Relaxed structures: P-3m1 SnS2(0001) on R-3m NaInS2(10-11)

8 cells of SnS2(0001) on 4 of NaInS2(10-11), with [11-20] along [1-210]; the film is strained by +4.9% and +3.9% in the plane and −4.0% along its normal. The learned potential PET-MAD placed the film on the substrate, for up to three pairs of terminations. DFT then relaxed up to 6 Å on each side of the interface, with the rest of the substrate held and the rest of the film rigid, and the same atoms of each slab alone.

The interface (24 In, 24 Na, 112 S and 32 Sn atoms), relaxed in r2SCAN+rVV10:
192
Lattice="-7.6152 0 0 3.8076 -13.3142 0 0 0 56" pbc="T T F"
Na -1.945 -9.679 7.17
Na -3.849 -3.022 7.17
S -0.02 -7.823 7.627
S -3.775 -7.7 7.566
S -1.924 -1.166 7.627
S -5.679 -1.043 7.566
In -3.822 -13.216 8.697
In 0.026 -13.139 8.708
In -5.726 -6.559 8.697
In -1.878 -6.482 8.708
S -1.924 -11.369 9.338
S -3.828 -4.712 9.338
S 1.923 -11.428 9.382
S 0.019 -4.771 9.382
Na -3.848 -9.374 10.075
Na 0.037 -9.396 10.086
Na -5.751 -2.717 10.075
Na -1.867 -2.739 10.086
S -1.926 -7.428 11.073
S 1.923 -7.438 11.076
S -3.83 -0.771 11.073
S 0.019 -0.78 11.076
In -1.903 -12.404 11.848
In 1.902 -12.416 11.826
In -0.001 -5.759 11.826
In -3.807 -5.747 11.848
S -3.808 -10.81 12.672
S 0 -10.81 12.672
S -5.711 -4.153 12.672
S -1.904 -4.153 12.672
Na -1.904 -8.835 13.455
Na 1.904 -8.835 13.455
Na -3.808 -2.178 13.455
Na 0 -2.178 13.455
S -3.808 -6.859 14.239
S 0 -6.859 14.239
S -5.711 -0.202 14.239
S -1.904 -0.202 14.239
In -3.808 -11.891 15.082
In 0 -11.891 15.082
In -5.711 -5.234 15.082
In -1.904 -5.234 15.082
S -1.904 -10.266 15.924
S 1.904 -10.266 15.924
S -3.808 -3.609 15.924
S 0 -3.609 15.924
Na -3.808 -8.29 16.708
Na 0 -8.29 16.708
Na -5.711 -1.633 16.708
Na -1.904 -1.633 16.708
S -3.808 -12.972 17.491
S 0 -12.972 17.491
S -5.711 -6.315 17.491
S -1.904 -6.315 17.491
In -1.904 -11.347 18.334
In 1.904 -11.347 18.334
In -3.808 -4.69 18.334
In 0 -4.69 18.334
S -3.808 -9.722 19.176
S 0 -9.722 19.176
S -5.711 -3.064 19.176
S -1.904 -3.064 19.176
Na -1.904 -7.746 19.96
Na 1.904 -7.746 19.96
Na -3.808 -1.089 19.96
Na 0 -1.089 19.96
S -1.904 -12.428 20.744
S 1.904 -12.428 20.744
S -3.808 -5.77 20.744
S 0 -5.77 20.744
In -3.806 -10.827 21.601
In -0.001 -10.835 21.579
In -5.712 -4.164 21.593
In -1.904 -4.164 21.566
S 1.886 -9.153 22.345
S -3.794 -2.49 22.346
S -0.013 -2.481 22.348
S -1.884 -9.161 22.352
Na -3.851 -7.201 23.325
Na 0.04 -7.21 23.325
Na -1.871 -0.553 23.389
Na -5.743 -0.535 23.379
S -5.73 -5.184 24.028
S -1.89 -5.223 24.03
S 0.017 -11.866 24.139
S -3.824 -11.809 24.054
In -1.914 -10.097 24.731
In 1.914 -10.041 24.731
In -3.83 -3.475 24.7
In 0.019 -3.417 24.715
S -3.791 -8.763 25.789
S -0.016 -8.794 25.794
S -5.687 -2.164 25.786
S -1.931 -2.245 25.809
Na -1.887 -6.826 26.221
Na -3.781 -0.249 26.46
S -3.79 -3.938 28.832
S 0.02 -3.936 28.833
S -3.783 -10.617 28.889
S 0.012 -10.642 28.91
S -1.889 -7.247 28.927
S 1.916 -7.237 28.869
S -5.664 -0.532 28.924
S -1.915 -0.539 28.92
Sn -5.689 -2.808 30.228
Sn -1.887 -2.821 30.23
Sn -3.797 -12.772 30.345
Sn -1.887 -9.511 30.311
Sn 1.922 -9.468 30.269
Sn -3.811 -6.132 30.304
Sn 0.033 -6.13 30.3
Sn 0.023 -12.792 30.413
S -3.791 -8.371 31.689
S 0.017 -8.377 31.684
S -5.7 -5.007 31.699
S -1.887 -5.019 31.685
S -3.788 -1.757 31.695
S 0.021 -1.72 31.655
S -1.901 -11.677 31.782
S 1.933 -11.651 31.764
S -3.788 -10.582 34.616
S 0.019 -10.582 34.616
S -1.884 -7.254 34.616
S 1.923 -7.254 34.616
S -3.788 -3.925 34.616
S 0.019 -3.925 34.616
S -5.692 -0.597 34.616
S -1.884 -0.597 34.616
Sn -3.789 -12.804 36.024
Sn 0.018 -12.804 36.024
Sn -1.886 -9.476 36.024
Sn 1.922 -9.476 36.024
Sn -3.79 -6.147 36.024
Sn 0.018 -6.147 36.024
Sn -5.693 -2.818 36.024
Sn -1.886 -2.818 36.024
S -1.886 -11.696 37.428
S 1.922 -11.696 37.428
S -3.789 -8.367 37.428
S 0.018 -8.367 37.428
S -5.693 -5.039 37.428
S -1.886 -5.039 37.428
S -3.789 -1.71 37.428
S 0.018 -1.71 37.428
S -3.788 -10.582 40.307
S 0.019 -10.582 40.307
S -1.884 -7.254 40.307
S 1.923 -7.254 40.307
S -3.788 -3.925 40.307
S 0.019 -3.925 40.307
S -5.692 -0.597 40.307
S -1.884 -0.597 40.307
Sn -3.789 -12.804 41.715
Sn 0.018 -12.804 41.715
Sn -1.886 -9.476 41.715
Sn 1.922 -9.476 41.715
Sn -3.79 -6.147 41.715
Sn 0.018 -6.147 41.715
Sn -5.693 -2.818 41.715
Sn -1.886 -2.818 41.715
S -1.886 -11.696 43.119
S 1.922 -11.696 43.119
S -3.789 -8.367 43.119
S 0.018 -8.367 43.119
S -5.693 -5.039 43.119
S -1.886 -5.039 43.119
S -3.789 -1.71 43.119
S 0.018 -1.71 43.119
S -3.79 -10.581 46.01
S 0.018 -10.581 46.01
S -1.886 -7.253 46.01
S 1.921 -7.253 46.01
S -3.79 -3.924 46.01
S 0.017 -3.924 46.01
S -5.694 -0.596 46.01
S -1.886 -0.596 46.01
Sn -3.79 -12.805 47.419
Sn 0.017 -12.805 47.419
Sn -1.887 -9.476 47.419
Sn 1.921 -9.476 47.419
Sn -3.79 -6.147 47.419
Sn 0.017 -6.147 47.419
Sn -5.694 -2.819 47.419
Sn -1.887 -2.819 47.419
S -1.888 -11.697 48.823
S 1.92 -11.697 48.823
S -3.792 -8.368 48.823
S 0.016 -8.368 48.823
S -5.695 -5.04 48.823
S -1.888 -5.04 48.823
S -3.792 -1.711 48.823
S 0.016 -1.711 48.823

The strained slab of P-3m1 SnS2(0001) alone (64 S and 32 Sn atoms), relaxed in r2SCAN+rVV10:
96
Lattice="-7.6152 0 0 3.8076 -13.3142 0 0 0 33.6" pbc="T T F"
S -3.788 -10.582 6.84
S 0.02 -10.582 6.84
S -1.884 -7.254 6.84
S 1.924 -7.254 6.84
S -3.788 -3.925 6.84
S 0.02 -3.925 6.84
S -5.691 -0.597 6.84
S -1.884 -0.597 6.84
Sn -3.785 -12.804 8.245
Sn 0.022 -12.804 8.245
Sn -1.882 -9.475 8.245
Sn 1.926 -9.475 8.245
Sn -3.785 -6.147 8.245
Sn 0.022 -6.147 8.245
Sn -5.689 -2.818 8.245
Sn -1.882 -2.818 8.245
S -1.881 -11.7 9.653
S 1.926 -11.7 9.653
S -3.785 -8.371 9.653
S 0.022 -8.371 9.653
S -5.689 -5.043 9.653
S -1.881 -5.043 9.653
S -3.785 -1.714 9.653
S 0.023 -1.714 9.653
S -3.787 -10.583 12.553
S 0.021 -10.583 12.553
S -1.883 -7.255 12.553
S 1.924 -7.255 12.553
S -3.787 -3.926 12.553
S 0.021 -3.926 12.553
S -5.691 -0.598 12.553
S -1.883 -0.598 12.553
Sn -3.788 -12.805 13.961
Sn 0.019 -12.805 13.961
Sn -1.885 -9.477 13.961
Sn 1.923 -9.477 13.961
Sn -3.788 -6.148 13.961
Sn 0.019 -6.148 13.961
Sn -5.692 -2.82 13.961
Sn -1.885 -2.82 13.961
S -1.884 -11.697 15.364
S 1.923 -11.697 15.364
S -3.788 -8.368 15.364
S 0.019 -8.368 15.364
S -5.692 -5.04 15.364
S -1.884 -5.04 15.364
S -3.788 -1.711 15.364
S 0.019 -1.711 15.364
S -3.787 -10.583 18.244
S 0.021 -10.583 18.244
S -1.883 -7.255 18.244
S 1.924 -7.255 18.244
S -3.787 -3.926 18.244
S 0.021 -3.926 18.244
S -5.691 -0.598 18.244
S -1.883 -0.598 18.244
Sn -3.788 -12.805 19.651
Sn 0.019 -12.805 19.651
Sn -1.885 -9.477 19.651
Sn 1.923 -9.477 19.651
Sn -3.788 -6.148 19.651
Sn 0.019 -6.148 19.651
Sn -5.692 -2.82 19.651
Sn -1.885 -2.82 19.651
S -1.884 -11.697 21.055
S 1.923 -11.697 21.055
S -3.788 -8.368 21.055
S 0.019 -8.368 21.055
S -5.692 -5.04 21.055
S -1.884 -5.04 21.055
S -3.788 -1.711 21.055
S 0.019 -1.711 21.055
S -3.789 -10.582 23.947
S 0.019 -10.582 23.947
S -1.885 -7.254 23.947
S 1.922 -7.254 23.947
S -3.789 -3.925 23.947
S 0.019 -3.925 23.947
S -5.693 -0.597 23.947
S -1.885 -0.597 23.947
Sn -3.789 -12.806 25.355
Sn 0.018 -12.806 25.355
Sn -1.885 -9.477 25.355
Sn 1.922 -9.477 25.355
Sn -3.789 -6.149 25.355
Sn 0.018 -6.149 25.355
Sn -5.693 -2.82 25.355
Sn -1.885 -2.82 25.355
S -1.887 -11.698 26.76
S 1.921 -11.698 26.76
S -3.79 -8.37 26.76
S 0.017 -8.37 26.76
S -5.694 -5.041 26.76
S -1.887 -5.041 26.76
S -3.791 -1.713 26.76
S 0.017 -1.713 26.76
